Relaxed structures: amorphous C62H17Si11O10 at 2.124 g/cm³

A learned potential made each cell by melting and quenching, and DFT then relaxed it at 0 K.

A cell of the glass, at a fixed density (C73H20O12Si13), relaxed in r2SCAN+rVV10:
118
Lattice="10.4366 0 0 0 10.4366 0 0 0 10.4366" pbc="T T T"
O 4.246 4.309 0.093
O 7.552 6.217 0.091
H 1.483 8.644 0.149
C 2.125 1.073 0.249
C 8.438 3.223 0.29
H 9.476 2.98 0.584
Si 8.534 5.054 0.643
H 9.674 7.726 0.576
C 0.945 0.252 0.716
H 6.63 2.164 0.733
C 0.827 9.262 0.737
Si 2.93 4.861 0.905
O 5.307 7.371 0.856
O 2.886 6.499 1.023
C 9.88 8.68 1.05
C 8.772 9.63 1.196
C 7.489 2.595 1.268
H 7.38 8.073 1.284
C 7.476 9.141 1.372
C 9.123 0.517 1.518
C 0.037 0.986 1.484
C 2.863 1.273 1.575
H 3.897 0.972 1.661
Si 4.065 7.255 1.87
C 6.442 9.874 2.031
C 8.081 1.343 2.131
C 0.47 8.657 2.144
C 7.101 3.614 2.28
H 0.962 7.696 2.259
C 0.673 1.974 2.388
C 7.87 4.724 2.402
O 2.907 4.38 2.476
C 6.914 0.62 2.577
C 2.106 1.741 2.614
C 3.836 8.89 2.653
C 5.111 9.653 2.656
O 4.488 6.256 3.11
C 10.392 2.689 3.326
C 0.461 9.467 3.39
C 5.01 0.157 3.642
C 6.084 1.112 3.699
C 8.164 5.284 3.731
C 3.017 9.414 3.673
Si 8.995 1.619 3.765
Si 6.295 3 3.796
Si 3.804 4.928 3.754
C 8.591 6.642 3.773
C 2.457 1.913 4.042
C 8.683 7.844 3.965
C 9.627 10.118 3.953
O 4.936 3.83 4.128
C 1.637 9.513 4.094
C 8.644 9.226 4.24
C 0.5 3.311 4.519
C 3.914 10.324 4.568
H 6.618 0.887 4.65
C 7.927 2.845 4.718
C 8.65 4.262 4.723
H 4.12 7.633 4.689
H 7.695 9.555 4.661
C 3.323 1.225 4.868
C 1.693 2.793 4.916
H 1.549 9.981 5.074
O 3.052 5.307 5.169
C 9.999 4.099 5.397
C 7.477 5.046 5.398
C 4.688 8.084 5.478
C 4.619 9.41 5.685
H 4.466 2.721 5.825
H 5.276 6.109 5.986
C 3.612 2.081 6.082
C 7.854 6.201 6.181
C 2.303 2.891 6.288
C 5.485 7.128 6.312
Si 7.648 3.493 6.445
C 6.983 7.278 6.423
C 10.139 5.109 6.602
C 9.166 6.218 6.637
Si 2.555 4.74 6.673
C 5.463 10.011 6.707
C 9.57 3.68 6.79
C 7.531 8.455 6.937
C 6.757 9.63 7.13
C 9.696 7.343 7.236
H 5.116 7.202 7.339
C 3.876 1.4 7.353
C 0.964 5.63 7.448
C 8.888 8.495 7.355
C 5.121 0.721 7.482
C 1.712 2.185 7.54
C 0.63 7.172 7.608
O 3.722 4.705 7.826
C 9.473 9.661 7.911
C 7.284 0.257 7.956
Si 0.069 2.702 8.065
C 1.219 8.369 8.083
C 8.64 0.387 8.221
C 6.194 1.155 8.242
C 2.783 1.454 8.177
C 0.392 9.54 8.187
H 3.342 7.759 8.383
Si 6.545 2.902 8.467
C 2.629 8.569 8.521
H 0.877 10.424 8.561
H 8.683 3.728 8.762
C 9.182 1.617 8.885
Si 4.842 4.509 9.001
O 5.505 5.99 9.015
C 2.945 9.726 9.082
C 8.261 2.854 9.284
Si 0.549 4.669 9.28
H 6.572 8.239 9.328
C 2.745 0.561 9.39
H 9.67 1.276 9.802
Si 6.241 7.005 10.024
O 9.917 5.487 10.27
H 1.719 2.057 10.411
O 1.733 4.4 10.387

A cell of the glass, at a fixed density (C72H20O11Si13), relaxed in r2SCAN+rVV10:
116
Lattice="10.3691 0 0 0 10.3691 0 0 0 10.3691" pbc="T T T"
C 1.032 2.618 0.183
C 4.592 5.715 0.208
C 7.654 6.548 0.215
C 2.22 1.762 0.316
H 0.606 8.502 0.26
C 3.129 9.193 0.366
H 4.873 0.985 0.63
C 3.991 8.086 0.715
H 6.304 9.121 0.717
C 10.293 2.648 1.027
C 9.215 3.709 0.976
O 1.98 6.17 1.134
Si 8.633 0.604 1.381
C 2.093 0.773 1.391
Si 3.383 5.359 1.523
C 7.349 6.213 1.544
C 2.986 9.988 1.481
H 6.952 5.198 1.659
Si 7.425 3.141 1.75
H 9.426 4.368 1.847
O 7.396 1.475 1.939
O 10.024 7.248 1.92
O 8.655 9.462 1.882
C 10.169 1.58 2.012
O 2.884 3.815 1.969
C 4.324 8.254 2.12
C 0.978 0.739 2.171
Si 1.015 6.54 2.395
C 3.719 9.401 2.612
C 7.574 6.883 2.737
H 4.962 7.59 2.685
Si 8.928 8.145 2.82
H 0.903 10.317 2.91
H 9.77 1.925 2.979
O 3.602 5.687 3.17
O 0.946 5.132 3.274
Si 2.469 4.504 3.435
O 1.715 7.595 3.381
C 7.231 3.604 3.536
H 8.014 1.654 3.917
C 7.258 6.223 3.919
C 6.905 4.808 4.14
Si 3.317 9.621 4.44
H 0.602 2.179 4.474
C 7.431 2.393 4.467
C 9.643 8.469 4.466
Si 1.128 8.483 4.627
O 2.595 3.712 4.787
H 7.051 10.004 4.817
C 6.267 1.648 5.064
C 7.01 6.924 5.184
C 6.125 4.826 5.346
C 6.431 0.293 5.417
H 9.34 0.811 5.501
Si 1.614 2.585 5.479
H 9.146 3.262 5.496
C 9.182 7.89 5.672
C 5.411 2.44 5.802
C 8.268 2.653 5.761
C 5.954 6.151 5.777
C 5.382 3.831 5.946
Si 3.103 0.93 6.016
C 7.77 7.738 5.977
Si 3.798 7.973 6.026
C 1.07 7.555 6.24
H 0.541 0.826 6.267
C 8.771 1.35 6.262
C 4.822 6.54 6.449
H 7.72 3.213 6.52
H 0.861 3.162 6.608
C 2.323 7.13 6.638
C 10.135 7.256 6.613
C 6.016 10.269 6.741
C 4.598 1.867 6.907
C 4.439 4.184 6.965
C 4.01 5.526 7.035
C 0.774 0.264 7.166
C 2.661 5.89 7.287
C 7.333 8.154 7.342
C 2.126 10.365 7.308
C 8.819 0.844 7.549
C 5.366 0.838 7.553
C 4.046 3.024 7.641
C 6.517 9.264 7.623
C 9.832 6.337 7.727
C 9.991 0.044 7.94
C 1.765 5.077 7.966
C 0.395 5.382 8.242
H 3.869 9.709 8.334
C 7.726 7.435 8.449
C 2.787 9.749 8.382
C 8.66 6.366 8.494
C 3.185 2.975 8.759
C 2.137 3.907 8.782
Si 7.58 1.287 8.88
C 5.614 0.649 8.969
H 5.831 5.266 8.953
C 6.185 9.63 8.993
O 7.166 2.86 9.093
H 4.2 7.29 9.135
C 10.095 9.522 9.058
C -0.001 4.507 9.303
H 9.167 9.122 9.44
C 1.066 3.635 9.599
C 2.238 9.341 9.574
C 3.328 1.978 9.815
C 5.323 4.84 9.824
C 8.447 5.692 9.759
C 7.279 7.687 9.789
C 0.838 9.115 9.76
C 4.811 1.507 10.04
C 9.26 4.605 10.127
C 6.561 8.842 10.071
O 8.437 0.764 10.165
Si 5.948 3.155 10.212
C 4.314 7.077 10.201

A cell of the glass, at a fixed density (C73H20O12Si13), relaxed in r2SCAN+rVV10:
118
Lattice="10.4366 0 0 0 10.4366 0 0 0 10.4366" pbc="T T T"
C 9.093 8.075 0.023
H 3.192 7.303 0.154
C 6.668 0.572 0.43
H 9.164 7.056 0.436
C 1.989 4.258 0.456
H 6.517 9.949 0.637
C 5.102 7.945 0.747
O 0.079 0.855 0.922
H 5.98 2.945 0.851
C 0.796 3.573 0.899
C 4.324 4.942 0.91
C 3.759 7.843 0.909
H 8.884 8.707 0.902
C 1.771 9.156 1.108
Si 1.645 0.537 1.201
C 3.029 4.536 1.367
C 7.215 1.402 1.533
C 6.835 2.707 1.486
H 5.653 8.535 1.469
C 2.889 8.659 1.751
C 5.313 5.203 1.926
C 6.809 5.142 1.964
C 7.423 3.809 2.107
C 0.561 3.406 2.319
O 2.442 1.222 2.445
C 7.709 6.055 2.427
H 5.78 10.309 2.415
H 7.562 7.123 2.513
C 8.142 0.839 2.554
C 8.648 3.91 2.734
C 2.645 4.623 2.731
C 8.872 5.334 2.944
C 6.403 9.678 3.022
C 9.311 1.415 3.067
C 9.713 2.898 3.05
C 1.319 4.252 3.099
C 4.847 5.37 3.228
C 3.167 9.074 3.25
C 7.754 10.029 3.159
Si 3.253 0.476 3.644
C 3.552 5.129 3.643
C 9.938 5.825 3.625
C 10.226 0.56 3.737
H 10.054 6.893 3.746
O 4.698 1.21 3.88
H 5.572 5.707 3.948
C 5.78 8.774 3.861
H 0.741 0.996 3.986
C 4.403 8.493 3.986
C 8.644 9.258 4.009
C 10.018 9.657 4.09
C 0.565 4.951 4.218
C 2.015 8.606 4.214
C 0.651 8.757 4.589
H 3.281 5.264 4.682
C 6.624 8.164 4.816
C 8.037 8.269 4.822
Si 10.312 3.362 4.903
H 1.22 5.506 4.881
O 2.528 0.67 5.093
O 6.544 2.669 5.147
C 4.004 7.755 5.102
H 6.35 5.152 5.232
C 2.627 7.813 5.206
Si 5.212 1.778 5.322
O 1.159 2.755 5.744
C 8.51 7.384 5.827
C 0.494 7.874 5.765
O 3.949 2.688 5.878
O 9.045 3.277 5.913
C 6.184 7.374 5.86
C 4.844 7.087 6.033
Si 2.505 1.94 6.103
C 6.79 5.188 6.228
C 1.758 7.347 6.177
Si 7.469 3.435 6.281
C 9.79 7.3 6.337
O 5.556 0.569 6.362
C 7.334 6.675 6.495
C 4.526 6.136 7.057
C 5.695 5.189 7.326
C 2.009 6.415 7.253
C 10.001 6.376 7.435
H 8.092 9.475 7.414
H 5.234 4.199 7.471
O 2.6 1.424 7.628
C 3.313 5.954 7.746
H 4.712 9.069 7.742
C 0.843 5.894 7.834
Si 5.679 10.179 7.782
C 7.57 6.605 8.022
C 8.899 5.972 8.14
H 1.818 8.732 8.063
C 7.425 9.638 8.272
Si 6.981 2.749 8.506
C 6.58 5.549 8.566
O 0.291 1.131 8.743
H 10.307 8.474 8.697
Si 1.857 0.656 8.837
C 8.854 4.794 8.908
C 0.874 4.939 8.886
C 2.092 9.263 8.974
C 7.504 4.403 9.064
C 3.338 5.269 9.069
H 3.154 9.076 9.163
Si 7.845 0.677 9.343
C 10.133 4.289 9.337
Si 7.526 8.027 9.295
Si 5.464 1.318 9.555
C 2.102 4.732 9.57
C 5.659 6.108 9.611
C 10.392 8.474 9.783
C 4.451 5.32 9.962
Si 9.842 1.578 10.067
C 5.925 7.343 10.133
C 1.222 8.816 10.161
O 2.434 1.147 10.302
C 10.212 3.338 10.387

A cell of the glass, at a fixed density (C73H20O12Si13), relaxed in r2SCAN+rVV10:
118
Lattice="10.4366 0 0 0 10.4366 0 0 0 10.4366" pbc="T T T"
Si 3.884 2.435 0.032
Si 5.704 9.269 0.011
H 0.207 1.045 0.097
C 3.163 7.739 0.121
C 4.065 10.172 0.169
C 9.828 0.373 0.376
Si 3.805 5.93 0.475
H 9.009 1.023 0.712
H 5.687 1.113 0.85
C 3.942 8.83 0.915
C 3.229 3.915 1.039
C 4.626 0.885 1.075
C 9.937 7.295 1.203
C 10.198 3.929 1.271
H 9.775 2.942 1.497
O 6.032 4.017 1.456
H 0.967 9.899 1.572
C 10.321 10.029 1.646
C 9.684 8.602 1.771
C 9.358 4.94 2.028
O 4.489 6.048 1.983
C 9.199 6.3 1.998
H 2.062 7.301 1.998
Si 1.641 3.746 2.081
Si 4.68 4.422 2.297
C 3.362 8.955 2.278
C 4.548 0.629 2.562
C 8.569 8.494 2.645
C 2.387 8.054 2.694
C 9.968 0.574 2.834
H 8.789 4.444 2.81
H 7.142 5.316 2.983
H 2.724 5.845 3.007
C 8.339 7.044 3.028
C 8.57 0.488 3.121
C 1.835 5.242 3.104
C 3.648 10.081 3.084
C 7.952 9.637 3.161
C 1.409 2.36 3.388
C 7.12 6.3 3.435
C 5.22 1.38 3.529
C 0.245 1.575 3.565
C 7.893 1.642 3.59
C 6.492 2.066 3.59
C 0.82 5.816 3.824
C 1.696 8.139 3.895
H 10.435 5.155 4.108
C 6.491 3.341 4.176
C 5.2 4.08 4.178
C 8.63 2.601 4.343
C 0.709 7.147 4.265
C 6.113 6.503 4.387
C 3.067 10.148 4.402
C 4.313 1.747 4.653
C 1.682 3.012 4.683
C 4.166 3.12 4.703
C 7.774 3.65 4.66
C 5.166 5.46 4.805
Si 9.411 7.289 4.799
C 2.062 9.207 4.766
C 9.978 2.141 4.875
Si 7.538 9.541 4.937
C 2.914 3.674 5.011
Si 5.771 8.183 4.987
H 8.038 4.555 5.153
C 3.382 0.797 5.279
C 0.603 3.073 5.535
O 8.85 8.656 5.488
H 9.777 1.309 5.574
H 7.429 0.368 5.671
C 4.115 5.728 5.713
C 2.931 4.865 5.754
O 9.045 6.092 5.848
C 1.451 9.321 6.006
H 0.703 8.597 6.291
C 1.772 5.12 6.499
C 2.825 0.803 6.632
C 0.723 4.036 6.644
C 4.067 6.888 6.558
C 5.077 7.978 6.654
C 1.822 10.257 6.941
H 4.56 8.901 6.968
C 1.824 6.293 7.302
C 2.949 7.119 7.275
H 9.728 0.084 7.415
O 7.956 4.177 7.386
Si 8.599 5.702 7.353
H 3.522 2.707 7.472
C 3.161 1.714 7.736
O 7.179 9.469 7.83
C 0.106 4.178 7.893
O 7.508 6.778 7.863
H 2.928 8.015 7.866
Si 6.441 7.99 7.928
C 0.859 6.569 8.26
C 1.124 10.073 8.257
C 10.227 10.216 8.337
C 10.229 5.567 8.378
O 7.604 1.617 8.62
Si 8.182 3.154 8.665
C 10.046 3.294 9.008
Si 7.579 0.017 9.103
C 3.118 1.406 9.083
H 0.126 2.334 9.062
C 2.039 9.607 9.33
O 5.783 7.997 9.403
C 0.988 7.306 9.455
C 3.017 0.068 9.646
O 5.19 2.974 9.626
C 9.359 10.016 9.565
O 7.489 4.066 9.819
C 10.095 5.502 9.849
C 2.098 8.219 9.821
H 9.319 8.945 9.812
O 5.075 5.538 9.914
Si 5.976 4.22 10.279
C 10.145 4.226 10.256
C 0.077 6.791 10.432

A cell of the glass, at a fixed density (C72H20O12Si12), relaxed in r2SCAN+rVV10:
116
Lattice="10.3398 0 0 0 10.3398 0 0 0 10.3398" pbc="T T T"
C 5.596 2.719 0.085
H 8.233 2.407 0.225
C 1.067 4.749 0.219
C 3.682 1.162 0.428
C 2.33 1.493 0.434
O 4.387 7.783 0.422
C 0.676 3.299 0.713
C 4.475 2.153 0.92
O 6.688 6.539 0.898
O 1.659 8.468 0.861
C 7.887 3.126 0.951
C 6.541 3.358 1.039
H 0.873 5.441 1.044
Si 2.878 7.392 0.98
C 1.829 2.546 1.138
Si 0.919 9.888 1.107
O 9.649 10.064 1.2
H 6.578 0.724 1.882
C 3.908 2.948 1.938
C 10.171 3.635 1.914
C 8.787 3.729 1.875
O 7.966 8.429 1.93
C 2.547 3.098 2.165
C 6.02 3.94 2.225
Si 7.028 7.21 2.382
Si 8.611 9.805 2.424
O 1.407 0.063 2.585
O 3.025 7.132 2.591
C 7.246 0.639 2.741
C 4.697 3.791 2.674
C 8.226 4.603 2.824
C 0.563 4.291 2.941
H 7.579 1.634 3.035
O 5.624 7.733 2.955
C 1.956 4.005 3.103
C 6.858 4.528 3.139
C 8.977 5.6 3.43
H 6.663 0.204 3.564
C 10.322 5.413 3.557
Si 4.149 7.724 3.597
C 4.148 4.31 3.849
O 3.832 9.291 3.81
O 9.548 9.694 3.8
C 8.128 6.725 3.931
Si 0.565 0.26 3.972
H 3.29 1.396 4.029
H 0.589 6.163 4.035
C 2.79 4.511 4.104
H 8.728 7.623 4.101
H 0.159 1.654 4.209
C 6.414 4.645 4.465
Si 3.233 0.113 4.741
H 4.853 2.256 4.817
H 7.064 2.089 4.948
C 5.043 4.683 4.941
H 5.95 8.199 5.142
O 1.648 10.162 5.123
H 1.729 6.101 5.187
C 2.549 5.409 5.347
C 7.745 6.225 5.285
Si 4.199 6.323 5.413
C 7.294 4.934 5.488
C 5.143 2.452 5.868
H 1.633 2.92 5.906
C 6.634 1.998 5.961
C 4.401 0.174 6.244
C 4.799 3.854 6.177
C 6.11 8.598 6.152
C 5.806 10.027 6.15
H 0.349 4.074 6.28
C 6.8 0.576 6.395
C 7.876 6.924 6.474
C 1.301 3.667 6.64
C 7.459 8.258 6.596
C 4.398 1.562 6.709
C 7.267 4.307 6.734
C 2.35 4.768 6.746
C 7.336 2.891 6.844
C 7.92 0.158 7.206
Si 4.924 7.499 7.238
C 3.8 4.229 7.264
C 3.642 9.853 7.307
C 3.385 8.501 7.434
C 8.181 9.104 7.386
H 1.109 3.143 7.577
C 8.395 6.26 7.62
C 8.129 4.867 7.712
H 4.233 5.117 7.743
C 8.261 2.504 7.783
C 8.67 1.098 7.917
C 3.754 1.78 7.876
C 2.1 8.145 7.89
Si 1.764 6.325 8.102
C 9.297 8.52 8.094
C 3.081 0.482 8.154
C 8.716 3.752 8.338
C 9.348 7.08 8.288
C 3.703 3.183 8.458
C 1.322 9.212 8.452
C 10.231 9.492 8.492
C 9.8 0.572 8.606
O 5.665 7.037 8.644
C 2.016 0.017 8.891
H 2.702 3.308 8.903
C 0.076 6.299 8.878
C 9.68 3.848 9.289
C 0.196 1.42 9.48
C 0.014 5.054 9.549
C 4.699 3.69 9.598
H 6.075 1.957 9.799
C 10.335 2.729 9.873
C 1.377 0.687 10.036
C 4.463 4.977 10.024
Si 2.7 5.569 10.009
H 4.083 0.36 10.164
Si 5.401 6.567 10.224

A cell of the glass, at a fixed density (C72H20O11Si13), relaxed in r2SCAN+rVV10:
116
Lattice="10.3691 0 0 0 10.3691 0 0 0 10.3691" pbc="T T T"
C 4.796 5.701 0.046
H 5.505 8.397 0.179
Si 7.118 10.18 0.262
C 6.536 2.855 0.36
H 9.112 5.099 0.408
H 7.71 7.167 0.375
C 2.618 2.973 0.482
H 0.855 5.244 0.489
H 3.077 2.072 0.892
H 8.515 1.326 1.014
C 1.594 5.185 1.281
C 5.63 5.764 1.276
C 7.253 3.624 1.358
C 2.31 3.934 1.471
C 6.753 4.915 1.667
C 8.925 1.861 1.843
C 1.91 6.331 2.003
C 1.278 7.664 2.039
C 7.124 9.639 2.041
C 8.395 3.128 2.117
H 9.582 7.051 2.125
C 10.239 7.917 2.096
C 5.461 6.776 2.256
C 2.153 8.762 2.284
C 9.65 9.201 2.263
C 0.154 10.313 2.292
C 3.622 8.641 2.406
C 1.527 10.019 2.419
C 10.047 1.338 2.468
C 4.113 7.327 2.477
C 3.206 6.25 2.635
C 4.471 9.838 2.597
C 5.842 10.113 2.589
H 5.988 0.805 2.784
C 2.924 3.864 2.847
C 7.298 5.565 2.81
C 8.247 9.464 2.774
C 2.309 0.681 2.915
C 3.724 0.633 3.035
C 8.971 3.853 3.215
C 6.491 6.662 3.225
C 0.411 2.215 3.328
C 3.582 4.995 3.26
C 1.769 1.838 3.428
C 4.136 1.845 3.591
C 8.311 5.085 3.578
C 2.906 2.68 3.787
C 10.11 3.359 3.898
C 5.32 2.361 4.181
C 4.561 4.873 4.353
C 6.587 7.196 4.513
Si 8.155 9.931 4.618
C 5.325 3.76 4.666
C 8.483 5.705 4.841
H 5.967 8.047 4.792
C 6.341 1.688 4.869
O 9.102 0.858 5.039
O 0.795 7.076 5.145
C 6.476 0.248 5.187
C 0.032 4.029 5.218
O 8.989 8.693 5.308
C 7.566 6.683 5.39
O 0.889 9.854 5.549
C 9.4 5.062 5.623
C 7.011 2.629 5.738
Si 2.538 2.745 5.713
C 6.38 3.822 5.676
Si 4.711 6.052 5.824
O 3.184 6.644 5.811
Si 0.129 8.405 5.824
C 1.457 4.319 5.881
Si 10.287 0.685 6.143
Si 1.702 6.103 6.142
C 5.546 10.176 6.122
H 6.635 4.681 6.276
H 7.801 2.36 6.424
C 4.268 0.535 6.46
C 0.381 3.451 6.618
C 3.956 1.973 6.699
C 0.971 2.072 6.672
C 7.595 7.003 6.818
H 4.846 8.294 6.902
C 9.221 5.144 6.996
C 5.722 8.965 7.041
O 9.508 0.076 7.481
C 6.837 8.015 7.509
C 8.395 6.109 7.599
Si 3.035 10.175 7.635
C 9.921 4.133 7.654
O 1.332 6.404 7.746
O 2.407 8.68 7.792
Si 0.932 7.985 7.904
Si 4.408 2.7 8.334
H 5.099 4.012 8.277
Si 1.745 1.586 8.377
Si 5.114 9.963 8.561
C 6.899 7.986 8.945
H 2.226 3.974 8.968
C 9.825 4.067 9.045
C 8.418 6.102 9.014
Si 9.894 10.145 9.038
O 0.173 8.641 9.187
C 5.272 1.326 9.315
O 0.603 0.934 9.42
C 2.616 3.017 9.35
H 5.428 5.717 9.521
H 10.294 3.288 9.637
C 9.133 5.083 9.694
C 7.69 7.1 9.661
C 6.049 8.927 9.76
H 4.435 1.021 9.997
O 8.598 10.185 9.956
H 5.861 3.53 10.207
C 6.392 1.557 10.31
H 4.187 4.801 10.36
H 4.116 6.555 10.36
